Relaxed structures from a DFT study of an N dangling bond (backed by two Si) near the interface of Si3N4 on Si(111)

They can include metastable forms and reference structures, such as a clean host or a free molecule. Learned potentials proposed many of the starting structures, and made any amorphous part.

A periodic cell (H49N166Si344, charge +1), relaxed in HSE06:
559
Lattice="11.5491 13.3358 0 -11.5491 13.3358 0 -0.9832 0.6514 26.3475" pbc="T T T"
Si -4.111 19.839 0.448
Si 1.612 3.389 0.497
Si -4.111 6.503 0.457
Si -0.4 6.683 0.466
Si 1.614 16.727 0.489
Si -0.4 20.022 0.462
Si 3.614 6.921 0.568
Si 3.615 20.257 0.567
Si -5.857 10.205 0.713
Si 1.785 10.181 0.652
Si 5.689 10.202 0.716
Si -0.32 13.65 0.719
Si 11.227 13.649 0.729
Si -6.262 16.936 0.701
Si 5.286 16.933 0.706
Si 1.784 23.519 0.66
Si -8.055 13.525 0.776
Si 3.493 13.524 0.771
Si -2.225 10.229 0.919
Si -2.226 23.569 0.929
Si -2.199 3.384 0.996
Si -2.196 16.723 0.988
Si -4.055 13.52 1.143
Si 1.647 5.685 1.187
Si 7.491 13.517 1.151
Si 1.648 19.022 1.182
Si -0.227 8.995 1.253
Si -0.229 22.333 1.26
Si -4.069 8.847 1.387
Si 7.48 8.848 1.39
Si -7.86 9.099 1.451
Si 3.686 9.098 1.453
Si -9.971 12.397 1.496
Si -6.077 12.402 1.547
Si 1.58 12.395 1.491
Si -6.098 19.098 1.522
Si 5.45 19.096 1.526
Si -2.215 5.663 1.593
Si 5.469 12.4 1.55
Si -8.057 15.723 1.569
Si 3.491 15.721 1.567
Si -4.279 15.813 1.599
Si 7.269 15.81 1.608
Si -2.215 19 1.586
Si -0.22 2.41 1.718
Si -0.217 15.747 1.709
Si -2.109 12.416 1.785
Si 9.437 12.42 1.801
Si 1.672 5.684 3.667
Si -0.221 9.005 3.709
Si 1.674 19.021 3.664
Si -0.222 22.344 3.715
Si -4.097 8.972 3.788
Si 3.638 9.049 3.813
Si 7.452 8.975 3.792
Si 3.641 22.384 3.812
Si -2.193 5.706 3.93
Si -9.918 12.39 3.868
Si -6.062 12.401 3.888
Si 1.639 12.387 3.865
Si 5.49 12.402 3.892
Si -7.99 15.72 3.913
Si -4.158 15.75 3.936
Si 3.562 15.719 3.912
Si 7.392 15.749 3.945
Si -2.193 19.044 3.926
Si -6.035 19.08 3.885
Si 5.516 19.078 3.888
Si -0.242 2.376 4.027
Si -0.238 15.71 4.018
Si -2.117 12.376 4.064
Si 9.429 12.383 4.083
Si 1.696 7.898 4.532
Si 1.698 21.235 4.53
Si 3.571 4.615 4.63
Si -2.145 7.943 4.617
Si -4.121 11.238 4.591
Si 7.428 11.239 4.606
Si -7.976 11.264 4.615
Si 3.582 11.262 4.622
Si 3.572 17.95 4.63
Si -0.226 17.959 4.646
Si -2.145 21.28 4.619
Si -0.228 4.623 4.653
Si -6.021 7.948 4.674
Si 5.526 7.952 4.673
Si -0.209 11.198 4.677
Si -9.875 14.587 4.745
Si -6.06 14.617 4.702
Si -2.212 14.625 4.724
Si 1.678 14.585 4.741
Si 5.491 14.617 4.71
Si -4.128 17.957 4.706
Si 7.423 17.955 4.713
Si -0.214 24.536 4.691
Si 9.335 14.633 4.751
Si 1.692 7.898 6.926
Si 1.696 21.235 6.923
Si -0.256 4.598 7.019
Si -6.032 7.944 7.027
Si -2.169 7.929 6.98
Si 5.511 7.948 7.024
Si -7.964 11.26 6.961
Si -4.136 11.261 6.965
Si -0.229 11.251 7.016
Si 3.604 11.257 6.972
Si 7.416 11.264 6.984
Si -7.964 17.926 7.017
Si -4.11 17.941 7.049
Si -0.253 17.932 7.012
Si 3.591 17.926 7.017
Si -2.171 21.267 6.983
Si -0.238 24.592 7.034
Si -9.874 14.597 7.09
Si -6.039 14.61 7.051
Si -2.21 14.589 7.066
Si 1.683 14.593 7.086
Si 5.515 14.612 7.061
Si 9.337 14.608 7.099
Si 7.443 17.942 7.056
Si 1.696 10.129 7.719
Si -2.194 10.161 7.707
Si -0.23 20.154 7.749
Si -2.197 23.494 7.73
Si 1.683 23.462 7.73
Si 1.654 3.5 7.849
Si -4.11 6.831 7.79
Si -0.234 6.816 7.757
Si 3.602 6.799 7.796
Si -6.05 10.173 7.795
Si 5.516 10.166 7.828
Si -11.813 13.501 7.845
Si -7.941 13.458 7.796
Si -4.142 13.472 7.849
Si -0.259 13.493 7.823
Si 3.616 13.456 7.803
Si -2.19 16.801 7.82
Si 1.659 16.834 7.843
Si 3.605 20.135 7.797
Si -4.118 20.171 7.779
Si -2.188 3.488 7.866
Si 7.409 13.476 7.872
Si -6.021 16.834 7.852
Si 5.533 16.837 7.861
Si -2.198 10.159 10.029
Si 1.694 10.159 10.042
Si -4.133 6.814 10.138
Si -0.236 6.803 10.104
Si -7.925 13.446 10.128
Si 3.636 13.442 10.136
Si -4.149 20.148 10.124
Si -0.229 20.138 10.096
Si -2.206 23.492 10.06
Si 1.676 23.49 10.059
Si -2.205 3.463 10.243
Si 1.64 3.504 10.226
Si 3.617 6.769 10.164
Si -6.054 10.171 10.158
Si 5.521 10.153 10.206
Si -11.81 13.535 10.217
Si -4.153 13.457 10.242
Si -0.253 13.516 10.192
Si -2.212 16.749 10.183
Si -5.991 16.824 10.236
Si 1.651 16.835 10.22
Si 5.568 16.832 10.248
Si 3.628 20.107 10.166
Si 7.4 13.467 10.268
Si -0.25 9.061 10.715
Si -2.203 19.012 10.742
Si -4.103 9.049 10.835
Si 3.564 9.005 10.844
Si -7.946 15.676 10.831
Si 3.616 15.676 10.834
Si 3.559 22.345 10.836
Si -0.267 22.388 10.754
Si -2.194 5.724 10.871
Si -2.178 12.347 10.871
Si 9.372 12.349 10.898
Si -9.862 12.376 10.875
Si 1.697 12.375 10.874
Si -4.073 22.355 10.919
Si 1.678 5.739 11.01
Si 1.686 19.075 11.001
Si -0.281 2.427 11.122
Si -6.078 12.345 11.101
Si 5.481 12.34 11.126
Si -4.113 15.653 11.143
Si -0.279 15.745 11.075
Si -6.011 19.038 11.091
Si 5.55 19.047 11.107
Si 7.446 15.67 11.168
Si -0.279 9.067 13.003
Si -2.269 18.996 13.032
Si -7.957 15.67 13.129
Si 3.61 15.674 13.132
Si -0.291 22.396 13.059
Si -2.203 5.791 13.19
Si 3.478 9.031 13.155
Si -4.15 9.066 13.153
Si -2.176 12.313 13.192
Si 9.369 12.331 13.222
Si -9.886 12.433 13.21
Si 1.669 12.437 13.211
Si 3.492 22.376 13.151
Si -4.1 22.336 13.272
Si 1.76 5.796 13.399
Si 1.759 19.126 13.398
Si -6.148 12.308 13.536
Si -0.319 15.826 13.505
Si -5.989 19.049 13.532
Si -0.304 2.56 13.558
Si 5.413 12.29 13.563
Si -4.105 15.595 13.623
Si 7.464 15.631 13.645
Si 5.588 19.065 13.553
Si -2.118 21.152 13.845
Si -2.183 8.032 13.878
Si -0.201 11.241 13.888
Si -0.21 24.588 13.91
Si -6.106 8.084 14.009
Si 5.428 8.063 14.024
Si -4.106 11.231 14.012
Si -9.891 14.686 14.031
Si 1.678 14.689 14.031
Si -0.312 18.277 14.02
Si 1.528 8.054 14.081
Si 7.466 11.207 14.059
Si -7.93 17.797 14.086
Si 3.642 17.804 14.088
Si 1.548 21.397 14.067
Si -0.264 5.026 14.209
Si -8.151 11.123 14.164
Si 3.39 11.11 14.174
Si -3.92 4.645 14.341
Si -2.043 14.362 14.284
Si 9.528 14.395 14.301
Si -6.247 14.529 14.34
Si 5.323 14.532 14.348
Si -3.976 17.934 14.294
H -3.922 11.048 15.483
H 7.642 11.065 15.533
N -1.609 20.627 15.496
N -1.878 8.211 15.596
N -6.154 8.708 15.626
N 5.358 8.666 15.644
N 0.14 11.219 15.626
N 0.16 24.579 15.647
N -9.589 14.773 15.735
N 1.952 14.801 15.739
N -8.024 17.205 15.693
N 3.533 17.221 15.695
N -0.772 19.292 15.654
N -0.552 5.869 15.818
N 1.03 8.429 15.796
N -8.522 10.483 15.818
N 2.994 10.451 15.814
H -4.455 15.471 15.804
H 7.087 15.49 15.804
N 1.084 21.816 15.815
N -1.711 13.58 15.852
N 9.844 13.589 15.865
N -3.461 4.802 16.031
H -2.188 9.104 15.963
N -3.526 18.116 15.99
N -6.772 14.557 16.07
N 4.778 14.57 16.073
H 6.098 8.317 16.246
H -5.396 8.372 16.215
Si -0.429 7.612 16.314
Si 1.322 10.104 16.321
Si -8.208 15.569 16.311
Si 3.346 15.584 16.313
Si 1.371 23.512 16.343
H -10.026 14.123 16.39
H 1.532 14.129 16.384
Si -0.27 21.03 16.451
Si -1.84 5.013 16.641
Si -7.228 9.585 16.635
Si 4.29 9.573 16.636
H -0.317 16.547 16.592
Si -1.949 18.336 16.626
H -0.299 3.196 16.685
Si -0.586 12.394 16.661
Si -0.585 25.754 16.68
N -4.403 15.576 16.814
N 7.153 15.59 16.814
N -1.267 16.779 16.849
N -1.274 3.398 16.864
Si -2.785 13.368 17.199
Si 8.76 13.375 17.205
N -4.504 13.014 17.275
N 7.04 13.023 17.271
Si -4.481 17.263 17.254
Si 7.106 17.282 17.266
Si -7.544 17.722 17.284
Si 4.035 17.735 17.283
Si -5.612 14.478 17.381
Si 5.942 14.495 17.384
H -3.289 21.367 17.407
H 3.219 7.637 17.522
H -3.364 7.908 17.543
N -5.94 17.944 17.519
N 5.636 17.964 17.507
H 3.262 20.965 17.515
H 3.514 12.422 17.574
H -8.016 12.456 17.593
H 1.982 5.444 17.684
N -6.321 10.58 17.693
N 5.218 10.573 17.679
N -1.879 11.923 17.674
N 0.65 13.057 17.725
H 1.996 18.675 17.718
N -1.878 25.262 17.679
N 3.645 8.515 17.804
N -10.9 13.081 17.75
N 3.67 21.854 17.793
N -8.296 16.2 17.892
N 3.265 16.221 17.894
N 2.925 5.525 18.044
N -0.706 8.161 18.044
N 0.988 10.405 18.02
Si 6.608 11.516 18.036
N 2.935 18.873 18.039
N -0.688 21.571 18.048
N 1.019 23.778 18.038
Si -4.926 11.511 18.052
N -1.963 19.224 18.092
N -1.987 5.825 18.153
H -11.245 13.915 18.218
H 0.303 13.884 18.201
Si -1.908 2.725 18.295
Si -1.892 16.071 18.279
Si -2.286 20.845 18.328
Si -2.274 7.451 18.396
N -2.164 14.4 18.422
N 9.381 14.388 18.44
N -3.689 10.369 18.538
N 7.849 10.382 18.533
N -8.314 12.182 18.522
N 3.217 12.156 18.506
N -3.377 3.623 18.646
N -3.355 17.003 18.609
Si 1.554 11.936 18.709
Si -9.978 11.98 18.732
H -1.52 5.379 18.933
H -1.702 18.722 18.932
Si 0.09 9.342 19.04
N -6.415 14.771 19.017
N 5.131 14.776 19.02
Si -2.298 11.224 19.146
Si 0.113 22.746 19.073
Si -2.313 24.573 19.148
H 0.133 3.54 19.17
Si -7.088 11.17 19.19
Si 4.45 11.16 19.179
H 0.145 16.883 19.156
Si -7.101 8.398 19.305
Si 4.431 8.388 19.305
N -0.6 2.899 19.441
N -5.412 8.124 19.381
N -0.594 16.249 19.423
N -5.422 21.463 19.36
N -5.651 12.073 19.494
N 5.881 12.074 19.479
H -4.213 14.431 19.536
H 7.324 14.428 19.543
Si -7.785 15.893 19.456
Si 3.769 15.903 19.457
Si -4.192 9.259 19.685
Si -4.219 22.614 19.673
Si 3.078 5.58 19.753
Si 3.089 18.924 19.754
Si -2.854 14.018 19.937
Si 8.682 14.016 19.948
H -9.922 15.131 19.932
H 1.654 15.062 19.929
N -3.072 21.139 19.934
N -3.068 7.785 19.998
N -1.199 10.161 20.008
N -1.198 23.521 20.013
N 3.714 20.475 20.146
Si -3.758 4.182 20.182
N 3.711 7.128 20.153
Si -5.96 13.591 20.175
Si 5.581 13.588 20.173
Si -3.756 17.523 20.164
N -4.938 5.422 20.301
N -7.421 9.826 20.27
N 4.128 9.819 20.268
N -2.946 12.344 20.315
N 8.588 12.342 20.323
N -7.479 17.5 20.269
N 4.069 17.507 20.278
N -4.936 18.762 20.279
N 1.188 9.002 20.351
N 1.511 11.966 20.443
N 1.195 22.359 20.366
N 1.532 6.109 20.543
Si -4.713 7.021 20.48
N -10.03 11.984 20.46
N -9.103 15.319 20.502
N 2.452 15.327 20.499
N 1.535 19.461 20.534
Si -4.717 20.362 20.457
H -2.444 21.235 20.737
Si 2.205 7.691 20.836
H -2.461 7.887 20.817
Si 2.215 21.038 20.835
N -2.263 4.53 20.938
N -2.259 17.881 20.914
Si -1.177 3.162 21.016
Si -1.169 16.51 21
N -2.373 15.172 21.142
N -4.335 9.943 21.218
N 7.21 9.943 21.214
N 9.168 15.16 21.159
N -4.769 16.582 21.213
N 6.773 16.578 21.236
Si -6.037 17.759 21.216
Si 5.512 17.757 21.232
N -7.166 12.967 21.271
N 4.374 12.96 21.267
Si 1.366 10.486 21.37
Si 1.373 23.842 21.392
Si -8.767 12.527 21.631
Si 2.771 12.513 21.62
N -4.968 14.002 21.565
N 6.573 13.992 21.568
Si -3.798 11.556 21.714
Si 7.741 11.558 21.718
N 0.334 3.918 21.791
Si -1.331 10.103 21.786
N 0.333 17.267 21.777
Si -1.333 23.454 21.795
Si 0.665 5.577 21.91
Si 0.667 18.924 21.899
Si -7.773 9.659 22.04
Si 3.769 9.65 22.035
Si -3.93 15.31 21.966
Si 7.61 15.302 21.978
N -4.998 20.697 22.131
N -5.01 7.361 22.151
Si -9.463 15.305 22.217
Si 2.092 15.301 22.211
N -8.795 10.949 22.348
N 2.744 10.938 22.336
N 2.724 8.266 22.381
N 2.73 21.61 22.382
Si -2.114 5.042 22.528
N -0.837 6.211 22.528
Si -4.935 8.984 22.549
N 0.155 10.436 22.518
Si -2.11 18.387 22.512
N -0.836 19.559 22.514
Si -4.938 22.317 22.541
N 0.152 23.789 22.527
N -2.418 11.174 22.6
Si 5.491 13.143 22.573
Si -6.046 13.152 22.575
N -2.428 24.515 22.606
N -1.935 8.703 22.76
N -9.107 13.69 22.779
N 2.434 13.682 22.77
N -1.933 22.048 22.755
N -6.345 18.329 22.863
N 5.197 18.327 22.878
N -5.006 11.902 23.004
N 6.529 11.892 23.004
H 2.6 5.483 23.12
N 5.085 9.549 23.059
N -6.459 9.563 23.063
H 2.601 18.822 23.117
N -10.936 15.264 23.194
N 0.616 15.274 23.182
N -3.484 5.513 23.327
N 1.683 5.889 23.289
N -8.204 16.04 23.256
N 3.347 16.033 23.253
N -3.479 18.852 23.315
N 1.684 19.231 23.281
N -1.595 3.609 23.397
Si -5.081 6.116 23.396
N -1.592 16.954 23.382
Si -5.075 19.454 23.381
Si 0.103 3.529 23.493
Si 0.108 16.874 23.481
Si -1.063 20.823 23.65
Si -1.065 7.48 23.657
N 7.816 15.24 23.673
N -3.727 15.253 23.662
Si 1.971 7.546 23.779
Si -2.637 9.931 23.791
Si 1.974 20.887 23.777
Si -2.642 23.266 23.793
N -6.571 13.921 24.015
N 4.969 13.91 24.016
Si -8.237 14.428 24.037
Si 3.306 14.418 24.032
Si -7.139 17.198 24.003
Si 4.406 17.191 24.009
N 0.425 8.211 24.138
N -4.254 9.545 24.079
Si -5.593 10.666 24.069
Si 5.946 10.655 24.069
N 0.427 21.553 24.132
N -4.259 22.873 24.075
Si 0.193 9.946 24.177
Si 0.189 23.287 24.184
Si -2.417 2.67 24.588
Si -5.177 14.876 24.561
Si 6.364 14.863 24.567
Si -2.411 16.015 24.578
N -1.373 10.172 24.91
Si -10.951 15.055 24.903
Si 0.598 15.061 24.892
N -5.93 16.334 24.877
N 5.611 16.321 24.885
N -1.379 23.505 24.913
Si -3.186 5.703 25.008
H 3.897 7.984 24.968
H -9.527 11.2 24.971
H 2.03 11.19 24.966
Si -3.182 19.044 24.998
H 3.899 21.321 24.968
N -1.861 6.874 25.135
N -4.803 19.792 25.145
N -1.858 20.216 25.127
N 0.634 3.495 25.165
N -4.807 6.453 25.157
N 2.962 7.651 25.174
H 4.952 12.249 25.221
H -6.59 12.26 25.224
N 0.635 16.837 25.155
H -5.248 17.009 25.216
H 6.295 16.994 25.224
N 2.964 20.986 25.173
N 1.136 10.828 25.268
H -1.409 11.099 25.312
N -1.184 14.816 25.342
H -8.167 18.909 25.323
H 3.386 18.907 25.325
N 1.131 24.169 25.275
H -1.418 24.429 25.322
N -1.187 1.473 25.352
N 5.066 11.247 25.381
N -6.475 11.258 25.381
N -9.377 14.338 25.389
N 2.167 14.338 25.383
N -7.658 18.036 25.391
N 3.885 18.029 25.396
N -2.998 4.036 25.596
H -3.877 13.328 25.6
H 7.667 13.319 25.61
N -2.991 17.379 25.588
H -3.403 11.264 25.83
H 8.146 11.27 25.839
N -4.463 14.11 25.861
N 7.076 14.097 25.869
